Relaxed crystal structures

Ba3Sr5MnTi7O24 (Cm), relaxed in r2SCAN+U:
{"group": "Cm", "cell": {"a": 11.121, "b": 11.115, "c": 7.882, "beta": 89.94}, "sites": [["Ba", "2a", 0, 0, 0], ["Ba", "4b", 0.2473, 0.2482, -0.0009], ["Sr", "2a", -0.002, 0, 0.494], ["Sr", "2a", 0.4966, 0, 0.4961], ["Sr", "2a", 0.4945, 0, -0.0036], ["Sr", "4b", 0.2463, 0.2493, 0.4949], ["Mn", "2a", 0.2479, 0, 0.25], ["Ti", "2a", 0.2472, 0, 0.7369], ["Ti", "2a", 0.7447, 0, 0.2476], ["Ti", "2a", 0.7446, 0, 0.7409], ["Ti", "4b", 0.4951, 0.2476, 0.2487], ["Ti", "4b", 0.4957, 0.2492, 0.7409], ["O", "2a", 0.2513, 0, 0.4978], ["O", "2a", 0.253, 0, 0.0093], ["O", "2a", 0.7459, 0, 1.0043], ["O", "2a", 0.7492, 0, 0.5019], ["O", "4b", 0.1232, 0.3761, 0.2581], ["O", "4b", 0.1234, 0.3764, 0.7464], ["O", "4b", 0.1257, 0.125, 0.7431], ["O", "4b", 0.1275, 0.1226, 0.2593], ["O", "4b", 0.3745, 0.3738, 0.2587], ["O", "4b", 0.3748, 0.3739, 0.7448], ["O", "4b", 0.3744, 0.122, 0.2568], ["O", "4b", 0.376, 0.123, 0.7463], ["O", "4b", 0.4991, 0.2461, 1.0038], ["O", "4b", 0.4997, 0.2484, 0.5011]]}

BaMnO3 (R-3m), relaxed in r2SCAN+U:
{"group": "R-3m", "cell": {"a": 5.673, "c": 20.963}, "sites": [["Ba", "3a", 0, 0, 0], ["Ba", "6c", 0, 0, 0.2193], ["Mn", "3b", 0, 0, 0.5], ["Mn", "6c", 0, 0, 0.3813], ["O", "9e", 0.5, 0, 0], ["O", "18h", 0.1469, 0.8531, 0.5585]]}

Mn3O4 (I41/amd), relaxed in r2SCANh:
{"group": "I4_1/amd", "origin": 2, "cell": {"a": 5.743, "c": 9.44}, "sites": [["Mn", "4a", 0, 0.75, 0.125], ["Mn", "8d", 0, 0, 0.5], ["O", "16h", 0, 0.0281, 0.2576]]}

Ba3Mn2O8 (R-3m), relaxed in r2SCAN:
{"group": "R-3m", "cell": {"a": 5.716, "c": 21.438}, "sites": [["Ba", "3a", 0, 0, 0], ["Ba", "6c", 0, 0, 0.207], ["Mn", "6c", 0, 0, 0.4072], ["O", "6c", 0, 0, 0.3292], ["O", "18h", 0.1607, 0.8393, 0.5657]]}

Ba3MnO5 (I4/mcm), relaxed in r2SCAN+U:
{"group": "I4/mcm", "cell": {"a": 7.225, "c": 11.944}, "sites": [["Ba", "4a", 0, 0, 0.25], ["Ba", "8h", 0.1776, 0.6776, 0], ["Mn", "4b", 0, 0.5, 0.25], ["O", "4c", 0, 0, 0], ["O", "16l", 0.1305, 0.6305, 0.3481]]}

BaSr3Mn4O12 (P-6m2), relaxed in r2SCAN+U:
{"group": "P-6m2", "cell": {"a": 5.499, "c": 9.136}, "sites": [["Ba", "1a", 0, 0, 0], ["Sr", "1d", "1/3", "2/3", 0.5], ["Sr", "2i", "2/3", "1/3", 0.2611], ["Mn", "2g", 0, 0, 0.3635], ["Mn", "2h", "1/3", "2/3", 0.1377], ["O", "3j", 0.4827, 0.5173, 0], ["O", "3k", 0.8486, 0.1514, 0.5], ["O", "6n", 0.1684, 0.8316, 0.2546]]}

BaSrMn2O6 (P63/mmc), relaxed in r2SCAN+U:
{"group": "P6_3/mmc", "cell": {"a": 5.566, "c": 9.108}, "sites": [["Ba", "2a", 0, 0, 0], ["Sr", "2c", "1/3", "2/3", 0.25], ["Mn", "4f", "1/3", "2/3", 0.6122], ["O", "6g", 0.5, 0, 0], ["O", "6h", 0.8146, 0.6292, 0.25]]}

Mn5O8 (C2/m), relaxed in r2SCAN+U:
{"group": "C2/m", "cell": {"a": 10.358, "b": 5.731, "c": 4.876, "beta": 109.28}, "sites": [["Mn", "2a", 0, 0, 0], ["Mn", "4h", 0, 0.2595, 0.5], ["Mn", "4i", 0.2809, 0, 0.8439], ["O", "4i", 0.1026, 0, 0.4073], ["O", "4i", 0.3944, 0, 0.5643], ["O", "8j", 0.1097, 0.2252, 0.8942]]}

MnO2 (I4/m), relaxed in r2SCAN+U:
{"group": "I4/m", "cell": {"a": 9.717, "c": 2.863}, "sites": [["Mn", "8h", 0.1513, 0.3323, 0], ["O", "8h", 0.0426, 0.6624, 0], ["O", "8h", 0.2966, 0.6555, 0]]}

TiO2 (I4/m), relaxed in r2SCAN+U:
{"group": "I4/m", "cell": {"a": 10.201, "c": 2.972}, "sites": [["Ti", "8h", 0.1449, 0.328, 0], ["O", "8h", 0.0409, 0.6635, 0], ["O", "8h", 0.2899, 0.657, 0]]}
